Relaxed structures from a DFT study of W on Hf's site in HfO2 (P21/c)

They can include metastable forms and reference structures, such as a clean host or a free molecule. Learned potentials proposed many of the starting structures, and made any amorphous part.

A periodic cell (Hf47O96W, net moment 2 μB), relaxed in HSE06:
144
Lattice="-4.2489 10.3633 -5.2169 4.2489 10.3633 5.2169 11.0918 -5.1816 -5.2374" pbc="T T T"
Hf 7.72 5.417 -8.93
O 6.143 6.523 -7.954
O 6.637 8.996 -7.791
O 6.649 3.851 -7.73
O 8.481 0.87 -7.039
O 3.357 6.044 -7.027
O 8.472 6.055 -7.048
O 8.47 11.222 -7.043
Hf 5.082 4.97 -6.754
Hf 5.077 10.128 -6.776
Hf 7.303 2.378 -6.319
Hf 2.189 7.557 -6.311
Hf 7.294 7.553 -6.329
O 9.033 -1.704 -5.963
O 3.911 3.459 -6.029
O 9.022 3.464 -6.036
O -1.208 8.646 -6.021
O 3.899 8.646 -6.02
O 9.015 8.641 -6.044
O 10.854 1.256 -5.35
O 10.85 6.439 -5.352
O 10.851 11.622 -5.353
O 10.824 -3.905 -5.332
O 5.741 1.253 -5.347
O 0.624 6.438 -5.336
O 5.736 6.437 -5.34
O 0.628 11.621 -5.339
O 5.738 11.615 -5.349
O 6.22 3.925 -5.117
O 1.102 9.107 -5.108
O 6.224 9.104 -5.14
O 8.048 1.724 -4.432
O 2.935 6.901 -4.42
O 8.047 6.897 -4.438
O -2.172 12.075 -4.428
O 2.939 12.079 -4.43
O 8.05 12.08 -4.433
W 9.792 -2.375 -4.18
Hf 9.761 7.984 -4.152
Hf 9.767 13.17 -4.151
Hf 4.655 2.802 -4.142
Hf 9.765 2.807 -4.148
Hf -0.468 7.993 -4.134
Hf 4.651 7.988 -4.145
Hf -0.462 13.169 -4.139
Hf 4.656 13.17 -4.146
Hf 6.891 0.202 -3.71
Hf 11.98 0.21 -3.721
Hf 1.76 5.397 -3.7
Hf 6.874 5.396 -3.706
Hf 11.984 5.4 -3.713
Hf 1.761 10.581 -3.702
Hf 6.872 10.578 -3.714
Hf 11.984 10.577 -3.71
Hf 6.89 15.768 -3.702
O 8.592 -0.888 -3.428
O 3.478 4.309 -3.419
O 8.593 4.311 -3.422
O -1.649 9.492 -3.41
O 3.475 9.489 -3.414
O 8.593 9.491 -3.428
O 3.474 14.667 -3.415
O 8.588 14.666 -3.422
O 5.311 1.331 -2.733
O 10.42 1.329 -2.743
O 0.189 6.515 -2.723
O 5.309 6.516 -2.73
O 10.42 6.517 -2.736
O 0.192 11.698 -2.727
O 5.308 11.698 -2.734
O 10.422 11.697 -2.741
O 5.306 16.879 -2.735
O 5.781 -1.336 -2.503
O 5.788 3.847 -2.506
O 10.901 3.846 -2.511
O 0.673 3.851 -2.499
O 0.669 9.031 -2.499
O 5.789 9.029 -2.514
O 10.905 9.026 -2.503
O 0.672 14.211 -2.498
O 5.79 14.213 -2.508
O 2.502 0.872 -1.814
O 7.623 0.866 -1.825
O 2.502 6.055 -1.811
O 7.623 6.057 -1.819
O 12.734 6.071 -1.824
O 2.507 11.242 -1.816
O 7.616 11.234 -1.824
O 2.505 16.422 -1.818
Hf 4.219 -0.213 -1.531
Hf -0.889 4.974 -1.517
Hf 4.22 4.965 -1.532
Hf 9.339 4.967 -1.537
Hf -0.899 10.148 -1.529
Hf 4.222 10.149 -1.533
Hf 9.332 10.148 -1.537
Hf -0.898 15.327 -1.526
Hf 4.222 15.33 -1.533
Hf 1.325 2.377 -1.084
Hf 6.444 2.372 -1.099
Hf 11.549 2.369 -1.103
Hf 1.329 7.561 -1.087
Hf 6.441 7.556 -1.096
Hf 11.558 7.565 -1.087
Hf 1.326 12.739 -1.088
Hf 6.443 12.739 -1.096
Hf 1.326 17.92 -1.089
O 3.043 3.463 -0.809
O 8.16 3.463 -0.816
O 13.267 3.462 -0.821
O 3.042 8.65 -0.804
O 8.159 8.644 -0.812
O 3.037 13.838 -0.795
O 4.874 6.439 -0.119
O 10.023 6.444 -0.121
O 4.872 11.621 -0.118
O 0.252 3.914 0.106
O 5.355 3.924 0.104
O 10.469 3.929 0.101
O 0.239 9.109 0.113
O 5.355 9.106 0.104
O 10.467 9.103 0.102
O 0.234 14.288 0.115
O 5.353 14.288 0.107
O 0.237 19.483 0.11
O 2.069 6.901 0.8
O 7.191 6.893 0.787
O 12.352 6.912 0.809
O 2.072 12.077 0.795
O 7.185 12.079 0.791
O 2.071 17.255 0.798
Hf 3.785 7.989 1.083
Hf 8.899 7.991 1.079
Hf 3.787 13.17 1.083
Hf 6.008 5.396 1.517
Hf 6.007 10.579 1.519
O 2.613 4.311 1.801
O 2.607 9.492 1.812
O 7.721 9.488 1.8
O 2.596 14.65 1.836
O 4.44 6.516 2.492
O 4.439 11.698 2.5
O 4.918 9.029 2.718
Hf 3.349 10.15 3.696

A periodic cell (Hf47O96W, charge +1, net moment 1 μB), relaxed in HSE06:
144
Lattice="-4.2489 10.3633 -5.2169 4.2489 10.3633 5.2169 11.0918 -5.1816 -5.2374" pbc="T T T"
Hf 7.715 5.421 -8.943
O 6.093 6.566 -8.015
O 6.608 8.995 -7.783
O 6.643 3.866 -7.732
O 8.438 6.052 -7.055
O 8.476 0.861 -7.037
O 3.361 6.054 -7.036
O 8.467 11.223 -7.042
Hf 5.073 4.963 -6.753
Hf 5.097 10.154 -6.733
Hf 7.301 2.381 -6.321
Hf 2.189 7.56 -6.307
Hf 7.297 7.56 -6.323
O 9.053 -1.737 -5.953
O 3.905 3.469 -6.022
O 9.017 3.46 -6.035
O -1.209 8.649 -6.021
O 9.009 8.645 -6.041
O 3.909 8.653 -6.035
O 5.742 6.435 -5.359
O 10.843 6.438 -5.357
O 10.849 11.627 -5.353
O 10.81 -3.874 -5.336
O 5.742 1.249 -5.337
O 10.87 1.241 -5.349
O 0.623 6.441 -5.332
O 0.627 11.623 -5.345
O 5.74 11.616 -5.34
O 6.221 3.917 -5.115
O 1.102 9.108 -5.111
O 6.227 9.111 -5.132
O 8.066 1.686 -4.443
O 2.941 6.898 -4.428
O 8.046 6.897 -4.44
O -2.176 12.075 -4.433
O 2.945 12.068 -4.442
O 8.053 12.082 -4.432
W 9.749 -2.338 -4.161
Hf 9.761 7.983 -4.154
Hf 9.768 13.172 -4.153
Hf 4.646 2.812 -4.138
Hf 9.767 2.804 -4.149
Hf -0.473 7.996 -4.135
Hf 4.652 7.988 -4.145
Hf -0.46 13.17 -4.14
Hf 4.65 13.171 -4.139
Hf 6.854 0.221 -3.723
Hf 11.998 0.226 -3.706
Hf 1.759 5.402 -3.697
Hf 6.876 5.393 -3.707
Hf 11.983 5.395 -3.719
Hf 1.759 10.58 -3.702
Hf 6.879 10.582 -3.701
Hf 11.982 10.579 -3.715
Hf 6.883 15.749 -3.689
O 8.651 -0.936 -3.461
O 3.471 4.308 -3.412
O 8.59 4.298 -3.419
O -1.658 9.498 -3.415
O 3.474 9.485 -3.416
O 8.598 9.493 -3.423
O 3.472 14.663 -3.41
O 8.579 14.657 -3.417
O 5.319 1.329 -2.741
O 10.417 1.323 -2.738
O 0.182 6.515 -2.721
O 5.315 6.515 -2.737
O 10.418 6.515 -2.736
O 0.186 11.696 -2.729
O 5.312 11.705 -2.728
O 10.426 11.703 -2.737
O 5.309 16.883 -2.732
O 5.799 -1.33 -2.509
O 5.784 3.845 -2.504
O 10.9 3.844 -2.511
O 0.668 3.857 -2.474
O 0.659 9.032 -2.499
O 5.791 9.031 -2.512
O 10.911 9.021 -2.502
O 0.669 14.211 -2.501
O 5.795 14.225 -2.505
O 7.634 0.852 -1.852
O 2.506 0.879 -1.816
O 2.506 6.067 -1.816
O 7.631 6.055 -1.822
O 12.729 6.07 -1.825
O 2.508 11.246 -1.823
O 7.622 11.237 -1.817
O 2.504 16.426 -1.819
Hf 4.22 -0.217 -1.528
Hf -0.892 4.989 -1.53
Hf 4.22 4.969 -1.529
Hf 9.339 4.963 -1.537
Hf 4.222 10.15 -1.534
Hf 9.333 10.146 -1.538
Hf -0.91 10.15 -1.533
Hf -0.892 15.327 -1.523
Hf 4.216 15.334 -1.526
Hf 1.33 2.367 -1.089
Hf 6.45 2.369 -1.101
Hf 11.555 2.379 -1.096
Hf 1.332 7.567 -1.088
Hf 6.446 7.556 -1.098
Hf 11.551 7.559 -1.108
Hf 1.326 12.737 -1.091
Hf 6.438 12.74 -1.09
Hf 1.325 17.922 -1.093
O 3.022 3.485 -0.795
O 8.162 3.459 -0.816
O 13.266 3.468 -0.82
O 8.174 8.637 -0.811
O 3.041 8.657 -0.799
O 3.034 13.839 -0.791
O 4.88 6.441 -0.121
O 10.062 6.442 -0.109
O 4.872 11.62 -0.116
O 5.354 3.92 0.101
O 10.465 3.924 0.105
O 0.233 9.105 0.112
O 5.362 9.106 0.102
O 10.49 9.097 0.106
O 0.23 14.291 0.113
O 5.349 14.287 0.115
O 0.232 19.497 0.104
O 0.167 3.885 0.164
O 2.074 6.904 0.803
O 7.2 6.888 0.784
O 12.431 6.896 0.812
O 2.069 12.075 0.793
O 7.186 12.079 0.791
O 2.068 17.258 0.799
Hf 3.792 7.993 1.083
Hf 8.9 7.988 1.081
Hf 3.783 13.167 1.085
Hf 6.008 5.396 1.515
Hf 6.008 10.577 1.514
O 2.602 4.303 1.81
O 2.607 9.493 1.814
O 7.73 9.489 1.801
O 2.59 14.646 1.841
O 4.439 6.514 2.491
O 4.443 11.697 2.499
O 4.92 9.031 2.715
Hf 3.348 10.156 3.691

A periodic cell (Hf47O96W, charge +2), relaxed in HSE06:
144
Lattice="-4.2489 10.3633 -5.2169 4.2489 10.3633 5.2169 11.0918 -5.1816 -5.2374" pbc="T T T"
Hf 7.741 5.367 -8.918
O 6.18 6.505 -8.002
O 6.664 3.853 -7.737
O 6.646 9.033 -7.737
O 8.504 6.08 -7.081
O 8.485 11.232 -7.053
O 8.497 0.865 -7.036
O 3.375 6.058 -7.046
Hf 5.082 4.961 -6.76
Hf 5.083 10.154 -6.747
Hf 7.309 2.375 -6.318
Hf 2.202 7.55 -6.323
Hf 7.314 7.563 -6.327
O 9.023 -1.706 -6.014
O 3.896 3.472 -6.018
O 9.024 3.465 -6.038
O 3.908 8.646 -6.027
O -1.228 8.696 -6.004
O 9.029 8.651 -6.036
O 5.746 6.442 -5.36
O 10.865 11.625 -5.351
O 10.856 1.222 -5.334
O 5.738 1.259 -5.342
O 10.859 6.43 -5.35
O 0.627 6.454 -5.342
O 0.587 11.629 -5.341
O 5.725 11.623 -5.336
O 6.219 3.921 -5.126
O 1.107 9.113 -5.121
O 6.224 9.11 -5.124
O -2.239 12.132 -4.508
O 8.051 1.714 -4.434
O 2.943 6.89 -4.43
O 8.058 6.89 -4.449
O 2.905 12.095 -4.423
O 8.053 12.068 -4.443
Hf 4.666 7.991 -4.153
Hf 9.758 13.16 -4.151
Hf 9.751 -2.357 -4.138
Hf 4.653 2.799 -4.149
Hf 9.764 2.803 -4.141
Hf -0.456 7.979 -4.135
Hf 9.766 7.991 -4.147
Hf -0.456 13.16 -4.11
Hf 4.641 13.171 -4.136
Hf 6.87 0.223 -3.712
Hf 11.996 0.207 -3.705
Hf 1.789 5.418 -3.713
Hf 6.883 5.391 -3.719
Hf 11.974 5.394 -3.716
Hf 1.761 10.576 -3.698
Hf 6.873 10.579 -3.704
Hf 12.001 10.575 -3.709
Hf 6.871 15.755 -3.709
O 8.583 -0.877 -3.418
O 3.471 4.296 -3.406
O 8.589 4.301 -3.419
O -1.63 9.509 -3.42
O 3.472 9.489 -3.428
O 8.586 9.48 -3.411
O 3.457 14.675 -3.415
O 8.582 14.653 -3.418
O 5.286 1.327 -2.725
O 10.419 1.333 -2.731
O 0.209 6.475 -2.723
O 5.287 6.489 -2.733
O 10.424 6.517 -2.734
O 0.177 11.703 -2.733
O 5.299 11.694 -2.725
O 10.438 11.696 -2.74
O 5.308 16.883 -2.734
O 5.774 -1.33 -2.496
O 5.783 3.841 -2.51
O 10.902 3.852 -2.51
O 0.662 9.012 -2.503
O 5.781 9.014 -2.515
O 10.913 9.033 -2.51
O 0.673 14.208 -2.506
O 5.772 14.213 -2.491
O 0.741 3.711 -2.367
O 7.605 0.873 -1.819
O 2.499 6.028 -1.803
O 7.619 6.066 -1.832
O 12.75 6.071 -1.841
O 2.487 11.225 -1.814
O 7.619 11.247 -1.821
O 2.502 16.434 -1.82
O 2.439 0.996 -1.739
Hf 4.231 4.993 -1.563
Hf 4.265 -0.232 -1.509
Hf -0.899 4.963 -1.5
Hf 9.33 4.968 -1.533
Hf -0.89 10.141 -1.518
Hf 4.21 10.142 -1.546
Hf 9.336 10.149 -1.537
Hf -0.89 15.336 -1.519
Hf 4.214 15.338 -1.529
W 1.338 2.344 -1.103
Hf 6.44 2.375 -1.101
Hf 11.542 2.368 -1.102
Hf 1.324 7.549 -1.08
Hf 6.45 7.557 -1.1
Hf 11.551 7.556 -1.098
Hf 1.323 12.739 -1.089
Hf 6.44 12.738 -1.091
Hf 1.328 17.926 -1.089
O 2.876 3.4 -0.853
O 8.133 3.479 -0.802
O 13.264 3.457 -0.827
O 3.045 8.627 -0.818
O 8.144 8.668 -0.787
O 3.043 13.824 -0.805
O -0.131 1.33 -0.228
O 4.88 6.444 -0.13
O 9.988 6.448 -0.121
O 4.861 11.612 -0.111
O 0.303 3.852 0.096
O 5.245 3.923 0.078
O 10.456 3.922 0.103
O 0.245 9.091 0.115
O 5.353 9.115 0.097
O 10.466 9.104 0.109
O 0.254 14.289 0.118
O 0.213 19.504 0.108
O 5.34 14.294 0.15
O 2.072 6.897 0.801
O 7.178 6.909 0.795
O 12.331 6.868 0.767
O 2.077 12.076 0.795
O 7.176 12.069 0.806
O 2.077 17.269 0.799
Hf 3.785 7.977 1.069
Hf 8.889 7.996 1.081
Hf 3.772 13.155 1.06
Hf 6.001 5.403 1.515
Hf 5.989 10.556 1.474
O 2.618 4.298 1.792
O 2.627 9.503 1.796
O 2.678 14.682 1.822
O 7.7 9.519 1.851
O 4.442 6.522 2.488
O 4.504 11.728 2.535
O 4.931 9.046 2.713
Hf 3.33 10.121 3.671

A periodic cell (Hf47O96W, charge -3, net moment 1 μB), relaxed in HSE06:
144
Lattice="-4.2489 10.3633 -5.2169 4.2489 10.3633 5.2169 11.0918 -5.1816 -5.2374" pbc="T T T"
Hf 7.721 5.403 -8.91
O 6.145 6.517 -7.934
O 6.636 3.843 -7.712
O 6.653 9.031 -7.744
O 8.486 0.867 -7.029
O 3.301 5.946 -6.999
O 8.465 6.042 -7.036
O 8.492 11.236 -7.048
Hf 5.061 4.944 -6.729
Hf 5.04 10.116 -6.684
Hf 7.313 2.38 -6.312
Hf 2.189 7.548 -6.341
Hf 7.279 7.561 -6.312
O 3.999 8.436 -6.238
O 9.035 8.624 -6.058
O 9.026 -1.72 -6.032
O 3.903 3.423 -6.035
O 9.026 3.465 -6.035
O -1.211 8.656 -6.018
O 5.758 1.246 -5.358
O 10.875 1.277 -5.365
O 10.852 11.619 -5.353
O 10.835 -3.919 -5.313
O 0.599 6.434 -5.347
O 5.754 6.396 -5.322
O 10.841 6.441 -5.343
O 5.755 11.646 -5.35
O 6.286 9.093 -5.173
O 6.22 3.908 -5.107
O 1.123 9.092 -5.122
O 8.049 1.737 -4.412
O 2.885 6.942 -4.423
O 8.055 6.902 -4.426
O -2.194 12.088 -4.404
O 8.051 12.074 -4.434
O 2.8 12.242 -4.336
Hf 4.646 2.798 -4.151
Hf 9.782 2.812 -4.154
Hf 9.766 7.992 -4.158
O 3.92 9.923 -4.22
Hf 9.758 -2.354 -4.124
Hf -0.451 8.005 -4.14
Hf 4.605 8.022 -4.139
Hf -0.429 13.13 -4.14
Hf 4.616 13.146 -4.128
Hf 9.753 13.155 -4.144
Hf 6.876 0.217 -3.707
Hf 11.997 0.229 -3.72
Hf 1.749 5.401 -3.713
Hf 6.86 5.412 -3.689
Hf 11.988 5.404 -3.708
Hf 6.826 10.559 -3.715
Hf 12 10.571 -3.714
Hf 6.86 15.737 -3.703
Hf 1.971 10.456 -3.61
O 8.614 9.515 -3.451
O 8.612 -0.814 -3.441
O 3.476 4.316 -3.437
O 8.592 4.314 -3.423
O -1.669 9.484 -3.416
O 3.497 14.715 -3.427
O 8.595 14.679 -3.435
O 5.319 1.326 -2.758
O 10.423 1.336 -2.737
O 0.197 6.511 -2.744
O 5.298 6.484 -2.702
O 10.417 6.522 -2.734
O 0.154 11.694 -2.727
O 5.257 11.663 -2.722
O 10.435 11.697 -2.741
O 5.304 16.878 -2.738
O 5.919 8.993 -2.582
O 5.795 -1.336 -2.515
O 0.68 3.837 -2.504
O 5.779 3.835 -2.499
O 10.897 3.851 -2.51
O 0.62 9.017 -2.506
O 10.908 9.028 -2.509
O 0.687 14.206 -2.506
O 5.768 14.167 -2.508
W 4.012 9.884 -2.086
O 7.579 0.838 -1.764
O 2.488 0.87 -1.812
O 2.493 6.035 -1.809
O 12.707 6.045 -1.788
O 7.612 6.06 -1.807
O 7.618 11.234 -1.845
O 2.499 16.413 -1.796
O 2.432 11.156 -1.712
Hf 9.32 10.148 -1.553
Hf 4.225 -0.2 -1.528
Hf -0.876 4.976 -1.53
Hf 4.221 4.973 -1.528
Hf 9.313 4.966 -1.533
Hf -0.883 10.168 -1.544
Hf -0.886 15.314 -1.537
Hf 4.22 15.315 -1.526
Hf 1.328 2.372 -1.075
Hf 6.41 2.374 -1.074
Hf 11.548 2.368 -1.102
Hf 1.405 7.601 -1.108
Hf 6.383 7.6 -1.089
Hf 11.549 7.563 -1.088
Hf 1.335 12.697 -1.108
Hf 6.384 12.66 -1.074
Hf 1.325 17.921 -1.077
O 8.159 3.442 -0.818
O 3.029 3.465 -0.814
O 13.265 3.457 -0.808
O 8.17 8.639 -0.822
O 3.055 13.799 -0.823
O 3.072 8.696 -0.746
O 4.802 1.311 -0.209
O 4.854 6.436 -0.106
O 9.993 6.434 -0.128
O 4.921 11.677 0.013
O 0.236 3.937 0.111
O 10.458 3.924 0.103
O 5.341 3.954 0.097
O 0.246 9.123 0.115
O 10.473 9.109 0.101
O 0.242 14.296 0.11
O 5.359 14.306 0.101
O 0.227 19.471 0.137
O 5.469 9 0.243
O 2.082 6.922 0.8
O 7.207 6.874 0.788
O 12.276 6.922 0.831
O 7.245 12.023 0.783
O 2.037 12.121 0.844
O 2.065 17.274 0.809
Hf 3.817 8.035 1.091
Hf 8.886 7.993 1.067
Hf 3.807 13.126 1.074
Hf 6.008 5.407 1.513
Hf 5.982 10.569 1.506
O 2.624 4.311 1.794
O 2.603 9.506 1.843
O 7.74 9.492 1.808
O 2.628 14.695 1.801
O 4.455 6.526 2.501
O 4.407 11.693 2.551
O 4.901 9.044 2.771
Hf 3.346 10.156 3.726

A periodic cell (Hf47O96W, charge -2, net moment 2 μB), relaxed in HSE06:
144
Lattice="-4.2489 10.3633 -5.2169 4.2489 10.3633 5.2169 11.0918 -5.1816 -5.2374" pbc="T T T"
W 7.739 5.75 -8.605
O 5.903 6.521 -7.862
O 6.646 3.884 -7.728
O 6.641 9.086 -7.748
O 8.454 0.83 -7.028
O 3.295 6.006 -6.993
O 8.481 11.234 -7.038
Hf 5.082 10.135 -6.762
Hf 5.077 4.955 -6.738
O 8.394 5.822 -6.667
Hf 7.313 7.529 -6.397
Hf 7.307 2.393 -6.342
Hf 2.173 7.55 -6.298
O 9.104 3.33 -6.089
O 9.053 8.602 -6.078
O 9.039 -1.73 -6.035
O 3.895 3.438 -6.017
O -1.205 8.638 -6.032
O 3.893 8.634 -6.036
O 5.738 1.256 -5.352
O 10.863 -3.931 -5.342
O 10.86 1.235 -5.339
O 0.61 6.439 -5.327
O 5.722 6.43 -5.304
O 10.867 6.432 -5.331
O 0.641 11.623 -5.34
O 5.727 11.631 -5.347
O 10.843 11.574 -5.344
O 6.224 3.915 -5.115
O 1.091 9.116 -5.105
O 6.202 9.129 -5.14
O -2.11 12.108 -4.454
O 8.032 1.736 -4.421
O 2.923 6.919 -4.405
O 8.013 6.973 -4.354
O 2.929 12.093 -4.419
O 8.051 12.089 -4.44
Hf 9.766 2.793 -4.152
Hf 4.668 7.986 -4.16
Hf 9.751 7.978 -4.153
Hf 9.794 13.228 -4.163
Hf 9.832 -2.412 -4.136
Hf 4.651 2.806 -4.143
Hf -0.523 8.06 -4.11
Hf -0.453 13.178 -4.141
Hf 4.649 13.173 -4.145
Hf 6.886 0.209 -3.71
Hf 11.987 0.206 -3.713
Hf 1.742 5.412 -3.699
Hf 6.882 5.419 -3.726
Hf 11.996 5.397 -3.698
Hf 1.752 10.581 -3.695
Hf 6.881 10.588 -3.73
Hf 11.975 10.577 -3.715
Hf 6.875 15.765 -3.695
O 8.606 4.329 -3.461
O 8.617 9.532 -3.454
O 8.591 -0.876 -3.435
O 3.477 4.326 -3.432
O 3.482 9.506 -3.433
O -1.601 9.623 -3.413
O 8.547 14.645 -3.396
O 3.475 14.686 -3.431
O 5.306 1.332 -2.735
O 10.416 1.346 -2.739
O 0.175 6.53 -2.718
O 5.304 6.522 -2.72
O 10.422 6.518 -2.731
O 0.192 11.713 -2.699
O 5.306 11.694 -2.741
O 10.425 11.724 -2.742
O 5.282 16.885 -2.737
O 5.782 -1.337 -2.504
O 0.672 3.846 -2.502
O 5.786 3.847 -2.513
O 10.894 3.853 -2.513
O 0.704 9.022 -2.495
O 5.794 9.026 -2.525
O 10.897 9.029 -2.512
O 0.686 14.22 -2.495
O 5.764 14.2 -2.503
O 2.516 0.87 -1.838
O 7.609 0.867 -1.818
O 2.495 6.048 -1.808
O 7.604 6.03 -1.805
O 12.74 6.061 -1.825
O 2.507 11.235 -1.81
O 7.607 11.225 -1.821
O 2.491 16.4 -1.801
Hf 4.217 -0.215 -1.529
Hf -0.896 4.958 -1.522
Hf 4.224 4.968 -1.539
Hf 9.336 4.969 -1.542
Hf -0.893 10.125 -1.506
Hf 4.224 10.146 -1.549
Hf 9.339 10.159 -1.548
Hf -0.892 15.323 -1.523
Hf 4.21 15.339 -1.526
Hf 1.338 2.352 -1.071
Hf 6.439 2.377 -1.102
Hf 11.55 2.377 -1.096
Hf 1.321 7.552 -1.088
Hf 6.441 7.556 -1.105
Hf 11.572 7.554 -1.09
Hf 1.323 12.739 -1.079
Hf 6.436 12.738 -1.098
Hf 1.295 17.948 -1.076
O 3.068 3.457 -0.833
O 8.163 3.453 -0.832
O 13.192 3.519 -0.809
O 3.048 8.642 -0.82
O 8.165 8.639 -0.837
O 3.052 13.816 -0.81
O 4.871 6.443 -0.119
O 9.979 6.442 -0.131
O 4.872 11.617 -0.125
O 0.169 19.361 -0.022
O 0.272 3.922 0.101
O 5.37 3.939 0.098
O 10.448 3.936 0.104
O 0.251 9.102 0.121
O 5.361 9.109 0.077
O 10.465 9.11 0.097
O 0.253 14.271 0.115
O 5.354 14.29 0.11
O 2.069 6.914 0.802
O 7.177 6.916 0.792
O 12.289 6.897 0.79
O 2.084 12.077 0.803
O 7.18 12.082 0.793
O 2.042 17.295 0.829
Hf 3.789 7.992 1.07
Hf 8.904 7.989 1.068
Hf 3.795 13.17 1.087
Hf 6.007 5.407 1.526
Hf 6.008 10.575 1.508
O 2.64 4.346 1.781
O 2.617 9.485 1.811
O 7.733 9.495 1.784
O 2.616 14.68 1.793
O 4.435 6.532 2.495
O 4.449 11.694 2.492
O 4.946 9.036 2.669
Hf 3.385 10.134 3.716

A periodic cell (Hf47O96W, charge -1, net moment 3 μB), relaxed in HSE06:
144
Lattice="-4.2489 10.3633 -5.2169 4.2489 10.3633 5.2169 11.0918 -5.1816 -5.2374" pbc="T T T"
W 7.798 5.304 -8.736
O 6.124 6.509 -7.936
O 6.646 3.808 -7.707
O 6.658 9.031 -7.73
O 8.487 0.885 -7.049
O 3.353 6.043 -7.024
O 8.533 6.106 -6.983
O 8.48 11.247 -7.04
Hf 5.09 4.978 -6.759
Hf 5.082 10.143 -6.76
Hf 7.304 2.361 -6.31
Hf 2.192 7.555 -6.308
Hf 7.297 7.567 -6.324
O 8.971 -1.667 -6.02
O 3.908 3.467 -6.022
O 9.015 3.471 -6.032
O -1.185 8.625 -6.034
O 3.911 8.636 -6.026
O 9.011 8.669 -6.021
O 10.705 -3.781 -5.509
O 5.739 1.255 -5.339
O 10.847 1.27 -5.35
O 0.634 6.424 -5.338
O 5.735 6.442 -5.333
O 10.859 6.444 -5.343
O 0.622 11.611 -5.331
O 5.738 11.625 -5.346
O 10.851 11.633 -5.347
O 6.217 3.93 -5.108
O 1.122 9.1 -5.111
O 6.215 9.114 -5.117
O 8.05 1.715 -4.421
O 2.933 6.898 -4.411
O 8.034 6.917 -4.416
O -2.218 12.061 -4.403
O 2.934 12.081 -4.42
O 8.055 12.09 -4.432
Hf 9.792 -2.411 -4.16
Hf 9.782 13.207 -4.158
Hf 4.655 2.806 -4.141
Hf 9.764 2.809 -4.148
Hf -0.441 7.974 -4.137
Hf 4.653 7.987 -4.137
Hf 9.759 7.994 -4.147
Hf -0.521 13.138 -4.131
Hf 4.647 13.171 -4.144
Hf 6.88 0.203 -3.698
Hf 11.98 0.219 -3.712
Hf 1.761 5.385 -3.691
Hf 6.868 5.403 -3.703
Hf 11.984 5.406 -3.708
Hf 1.754 10.575 -3.697
Hf 6.877 10.59 -3.713
Hf 11.985 10.589 -3.712
Hf 6.87 15.764 -3.703
O 8.59 -0.88 -3.416
O 3.474 4.299 -3.404
O 8.584 4.313 -3.424
O -1.539 9.48 -3.416
O 3.482 9.498 -3.421
O 8.585 9.496 -3.42
O 3.467 14.674 -3.419
O 8.576 14.671 -3.412
O 5.308 1.333 -2.727
O 10.415 1.336 -2.737
O 0.201 6.508 -2.72
O 5.299 6.514 -2.722
O 10.399 6.519 -2.74
O 0.2 11.692 -2.714
O 5.309 11.699 -2.74
O 10.415 11.693 -2.738
O 5.299 16.879 -2.731
O 5.787 -1.339 -2.502
O 0.663 3.834 -2.492
O 5.783 3.846 -2.497
O 10.892 3.848 -2.514
O 0.722 9.02 -2.485
O 5.788 9.027 -2.506
O 10.892 9.031 -2.512
O 0.661 14.21 -2.489
O 5.775 14.211 -2.505
O 2.507 0.865 -1.823
O 7.612 0.867 -1.809
O 2.503 6.042 -1.801
O 7.608 6.048 -1.811
O 12.699 6.057 -1.833
O 2.508 11.24 -1.81
O 7.614 11.238 -1.82
O 2.49 16.416 -1.805
Hf 4.214 -0.219 -1.526
Hf 4.214 4.948 -1.511
Hf -0.896 4.957 -1.514
Hf 9.33 4.969 -1.537
Hf -0.87 10.136 -1.517
Hf 4.222 10.149 -1.534
Hf 9.329 10.15 -1.537
Hf -0.895 15.338 -1.517
Hf 4.208 15.333 -1.532
Hf 1.304 2.332 -1.064
Hf 6.431 2.374 -1.085
Hf 11.558 2.382 -1.097
Hf 1.335 7.55 -1.085
Hf 6.432 7.553 -1.09
Hf 11.55 7.565 -1.094
Hf 1.325 12.743 -1.087
Hf 6.444 12.745 -1.098
Hf 1.319 17.95 -1.077
O 3.028 3.456 -0.788
O 8.152 3.461 -0.813
O 13.254 3.488 -0.814
O 3.052 8.642 -0.805
O 8.149 8.642 -0.815
O 3.044 13.827 -0.805
O 4.866 6.432 -0.112
O 9.974 6.439 -0.126
O 4.881 11.621 -0.137
O 5.342 3.914 0.115
O 10.46 3.931 0.102
O 0.236 3.951 0.117
O 0.24 9.109 0.114
O 5.355 9.105 0.103
O 10.45 9.11 0.104
O 0.24 14.296 0.118
O 5.356 14.284 0.111
O 0.226 19.509 0.095
O 2.069 6.906 0.807
O 7.173 6.898 0.798
O 12.278 6.908 0.792
O 2.073 12.086 0.801
O 7.191 12.079 0.785
O 2.068 17.274 0.804
Hf 3.784 7.998 1.092
Hf 8.893 7.984 1.075
Hf 3.791 13.169 1.085
Hf 5.99 5.391 1.525
Hf 6.013 10.578 1.506
O 2.606 4.319 1.817
O 2.605 9.497 1.805
O 7.731 9.49 1.797
O 2.609 14.672 1.808
O 4.458 11.679 2.447
O 4.434 6.524 2.499
O 4.923 9.034 2.71
Hf 3.359 10.18 3.706
